Relaxed surfaces of La4SiO2 (Cmcm)

Miller indices refer to the conventional cell with roughly a = 4.0 Å, b = 12.6 Å, c = 12.6 Å. A slab's termination, or an adsorbate's site, needn't be the most stable one. Unless it was free, the lattice is the bulk crystal's, which may come from another functional.

A (010) slab (16 La, 8 O and 4 Si atoms), relaxed in r2SCAN:
28
Lattice="4.0191 0 0 0 12.6505 0 0 0 27.6943" pbc="T T F"
La 0 1.067 7.933
La 0 5.259 7.933
Si 2.01 3.163 9.177
O 0 6.939 9.373
O 0 12.036 9.373
La 0 9.488 9.653
La 2.01 6.388 10.824
La 2.01 12.588 10.824
La 0 3.163 11.492
Si 2.01 9.488 11.885
O 0 0.77 12.318
O 0 5.555 12.318
La 0 7.716 13.645
La 0 11.26 13.645
La 2.01 1.391 14.049
La 2.01 4.935 14.049
O 2.01 7.095 15.376
O 2.01 11.88 15.376
Si 0 3.163 15.809
La 2.01 9.488 16.202
La 0 0.062 16.871
La 0 6.263 16.871
La 2.01 3.163 18.041
O 2.01 0.614 18.322
O 2.01 5.711 18.322
Si 0 9.488 18.518
La 2.01 7.392 19.761
La 2.01 11.584 19.761

A (021) slab (32 La, 16 O and 8 Si atoms), relaxed in r2SCAN:
56
Lattice="4.0191 0 0 0 28.224 0 0 0 26.8528" pbc="T T F"
La 0 0.282 8.248
La 2.01 20.786 8.219
La 0 10.263 8.412
La 2.01 25.02 8.407
La 0 5.972 8.847
O 2.01 1.055 9.118
O 2.01 22.815 9.13
O 0 8.195 9.311
O 0 15.894 9.388
La 2.01 17.019 9.801
Si 0 19.578 10.139
Si 2.01 11.49 10.26
Si 0 26.042 10.414
La 0 2.771 10.468
La 0 13.989 10.571
La 0 22.749 10.691
La 2.01 8.252 10.902
Si 2.01 5.05 11.029
La 2.01 0.125 11.382
O 2.01 15.374 11.673
O 2.01 22.613 12.329
La 2.01 20.01 12.431
La 0 10.909 12.525
O 0 1.484 12.628
O 0 8.41 12.572
La 2.01 25.156 12.701
La 0 5.938 13.14
La 0 16.852 13.207
La 2.01 2.804 13.646
La 2.01 13.717 13.713
O 2.01 18.171 14.225
La 0 22.723 14.152
La 2.01 8.746 14.327
O 2.01 11.246 14.28
La 0 27.869 14.421
O 0 25.267 14.523
O 0 4.282 15.179
La 0 19.529 15.471
Si 0 14.606 15.824
La 0 11.404 15.951
La 2.01 25.13 16.161
La 2.01 5.666 16.282
La 2.01 16.885 16.385
Si 2.01 21.837 16.439
Si 0 8.165 16.592
Si 2.01 0.077 16.714
La 0 2.637 17.052
O 2.01 3.762 17.465
O 2.01 11.46 17.542
O 0 18.6 17.735
O 0 25.064 17.723
La 2.01 13.683 18.006
La 2.01 9.392 18.441
La 0 22.859 18.445
La 2.01 19.373 18.605
La 0 27.093 18.634

A (130) slab (32 La, 16 O and 8 Si atoms), relaxed in r2SCAN:
56
Lattice="8.6867 0 0 0 12.6505 0 0 0 26.2593" pbc="T T F"
La 2.334 9.488 7.945
Si 8.067 9.488 7.95
La 5.653 7.713 8.327
La 5.653 11.262 8.327
O 2.675 7.188 8.65
O 2.675 11.787 8.65
La 0.245 6.431 9.086
La 0.245 12.545 9.086
O 6.387 0.713 9.237
O 6.387 5.612 9.237
La 3.686 1.226 9.353
La 3.686 5.099 9.353
Si 1.294 3.163 9.536
La 6.928 3.163 9.46
Si 5.193 9.488 10.717
La 8.17 9.488 10.942
La 2.703 7.72 11.207
La 2.703 11.256 11.207
O 0.044 7.073 11.402
O 0.044 11.903 11.402
La 6.185 6.34 11.715
La 6.185 12.635 11.715
O 3.717 0.777 11.919
O 3.717 5.548 11.919
La 1.051 1.383 12.219
La 1.051 4.942 12.219
La 4.227 3.163 12.496
Si 7.198 3.163 12.465
Si 2.445 9.488 13.794
La 5.416 9.488 13.763
La 8.593 7.708 14.04
La 8.593 11.267 14.04
O 5.926 7.103 14.34
O 5.926 11.873 14.34
La 3.459 0.015 14.544
La 3.459 6.31 14.544
O 0.913 0.747 14.857
O 0.913 5.578 14.857
La 6.94 1.395 15.053
La 6.94 4.931 15.053
La 1.473 3.163 15.318
Si 4.45 3.163 15.542
Si 8.35 9.488 16.723
La 2.715 9.488 16.799
La 5.957 7.551 16.906
La 5.957 11.425 16.906
O 3.257 7.038 17.023
O 3.257 11.938 17.023
La 0.712 0.106 17.174
La 0.712 6.219 17.174
O 6.969 0.863 17.609
O 6.969 5.462 17.609
La 3.99 1.388 17.932
La 3.99 4.937 17.932
Si 1.576 3.163 18.31
La 7.31 3.163 18.314

A (041) slab (32 La, 16 O and 8 Si atoms, net moment 0.3 μB), relaxed in r2SCAN with the first 23 atoms held:
56
Lattice="4.0191 0 0 2.0095 26.0625 0 0 0 27.4145" pbc="T T F"
Si 4.019 0.267 11.627
La 4.019 8.644 11.572
La 4.019 5.11 12.446
O 4.019 10.987 12.366
La 4.019 13.51 12.485
La 2.01 16.783 12.548
La 2.01 2.394 12.65
La 4.019 20.057 12.611
O 4.019 22.579 12.73
Si 2.01 7.237 13.469
La 4.019 24.923 13.523
O 4.019 17.88 13.891
La 2.01 10.643 14.066
O 4.019 3.406 14.24
La 2.01 22.425 14.608
Si 2.01 14.048 14.662
O 2.01 24.769 15.401
La 4.019 1.229 15.521
La 2.01 18.891 15.482
La 2.01 4.502 15.583
La 4.019 7.776 15.646
La 4.019 16.176 15.685
O 4.019 10.298 15.765
La 2.01 13.975 7.478
La 4.019 9.254 8.201
O 2.01 15.922 8.583
La 4.019 21.084 8.597
Si 4.019 12.275 8.695
O 2.01 1.789 8.846
La 4.019 16.854 9.371
La 4.019 25.637 9.404
La 4.019 2.818 9.496
La 2.01 6.315 9.551
O 4.019 23.044 9.619
O 2.01 8.89 9.712
Si 2.01 19.457 10.331
La 2.01 11.222 10.611
O 2.01 4.225 10.77
La 2.01 22.897 11.134
O 4.019 15.88 11.484
La 4.019 12.643 16.547
Si 4.019 21.068 16.618
O 4.019 5.411 16.898
La 4.019 24.388 16.989
O 2.01 17.109 17.275
Si 2.01 1.51 17.813
La 2.01 10.236 17.844
O 2.01 12.754 18.05
La 2.01 14.995 18.546
La 4.019 18.269 18.511
O 2.01 24.088 18.55
La 4.019 3.729 18.604
La 2.01 6.404 18.625
La 2.01 21.704 18.76
Si 4.019 8.449 18.914
La 2.01 26.03 19.621
